Relaxed crystal structures

Fr2CsSb (Fm-3m), relaxed in r2SCAN+rVV10:
{"group": "Fm-3m", "cell": {"a": 9.225}, "sites": [["Fr", "8c", 0.25, 0.25, 0.25], ["Cs", "4a", 0, 0, 0], ["Sb", "4b", 0.5, 0.5, 0.5]]}

Fr2RbSb (F-43m), relaxed in r2SCAN+rVV10:
{"group": "F-43m", "cell": {"a": 9.118}, "sites": [["Sb", "4a", 0, 0, 0], ["Fr", "4b", 0.5, 0.5, 0.5], ["Fr", "4c", 0.25, 0.25, 0.25], ["Rb", "4d", 0.75, 0.75, 0.75]]}

Fr2KSb (F-43m), relaxed in r2SCAN+rVV10:
{"group": "F-43m", "cell": {"a": 9.018}, "sites": [["Sb", "4a", 0, 0, 0], ["Fr", "4b", 0.5, 0.5, 0.5], ["Fr", "4c", 0.25, 0.25, 0.25], ["K", "4d", 0.75, 0.75, 0.75]]}

Fr2KSb (Pmn21), relaxed in r2SCAN+rVV10:
{"group": "Pmn2_1", "cell": {"a": 6.377, "b": 6.38, "c": 9.015}, "sites": [["Fr", "2a", 0, 0.2409, 0], ["Fr", "2a", 0, 0.7438, 0.25], ["K", "2a", 0, 0.7452, 0.7499], ["Sb", "2a", 0, 0.2451, 0.4999]]}

Cs2TlSb (Fm-3m), relaxed in r2SCAN+rVV10:
{"group": "Fm-3m", "cell": {"a": 8.855}, "sites": [["Cs", "8c", 0.25, 0.25, 0.25], ["Tl", "4a", 0, 0, 0], ["Sb", "4b", 0.5, 0.5, 0.5]]}

Ba2AgSb (Fm-3m), relaxed in r2SCAN+rVV10:
{"group": "Fm-3m", "cell": {"a": 8.259}, "sites": [["Ba", "8c", 0.25, 0.25, 0.25], ["Ag", "4a", 0, 0, 0], ["Sb", "4b", 0.5, 0.5, 0.5]]}

Fr2KSb (P63/mmc), relaxed in r2SCAN+rVV10:
{"group": "P6_3/mmc", "cell": {"a": 6.215, "c": 12.28}, "sites": [["Fr", "4f", "1/3", "2/3", 0.5849], ["K", "2b", 0, 0, 0.25], ["Sb", "2c", "1/3", "2/3", 0.25]]}

Fr2KSb (P4/nmm), relaxed in r2SCAN+rVV10:
{"group": "P4/nmm", "origin": 2, "cell": {"a": 6.238, "c": 9.283}, "sites": [["K", "2a", 0.75, 0.25, 0], ["Fr", "2b", 0.75, 0.25, 0.5], ["Sb", "2c", 0.25, 0.25, 0.2193], ["Fr", "2c", 0.25, 0.25, 0.7826]]}
